Relaxed point defects in InAl4N5 (P21)

Each is one defect in a periodic cell, named by the atoms that it adds and removes. Nearby atoms may have rearranged, and its site needn't be the most stable one. Unless it was free, the lattice is the bulk crystal's, which may come from another functional.

One interstitial H atom (Al16HIn4N20, net moment 1 μB), relaxed in r2SCAN with the lattice free:
41
Lattice="-5.5228 -5.1504 0.0128 5.537 -5.1655 0.0185 8.3001 -0.0355 8.0154" pbc="T T T"
Al -1.89 -7.709 0.031
N -1.927 -5.824 0.166
N 3.6 -5.842 0.179
N 6.393 -5.445 1.532
In 0.915 -7.807 1.586
N 0.888 -5.584 1.578
Al -0.985 -5.149 1.645
N -1.146 -3.266 1.582
N 4.367 -3.245 1.619
In 0.907 -2.53 1.572
Al 4.523 -5.141 1.654
Al 3.702 -7.781 3.235
N 3.679 -5.86 3.217
Al 1.851 -5.29 3.181
Al 7.378 -5.174 3.162
Al 3.723 -2.568 3.234
N 3.656 -0.661 3.211
N 1.936 -8.431 3.382
N 2.102 -3.468 3.706
H 2.594 -3.859 4.53
N 0.849 -5.889 4.646
N 6.401 -5.87 4.62
Al 4.645 -5.2 4.742
N 4.653 -8.422 4.774
Al 10.165 -5.201 4.761
N 4.671 -3.259 4.771
Al 6.463 -2.614 4.816
Al 6.42 -7.735 4.876
Al 9.283 -2.605 6.325
Al 9.303 -7.744 6.36
N 3.906 -5.853 6.365
N 9.433 -5.856 6.382
In 1.852 -5.199 6.434
In 7.396 -5.197 6.414
N 7.42 -3.011 6.421
N 7.417 -8.155 6.481
N 4.698 -3.27 7.798
N 10.207 -3.302 7.794
Al 10.16 -5.177 7.998
Al 4.642 -5.149 7.968
Al 6.432 -2.597 8.005
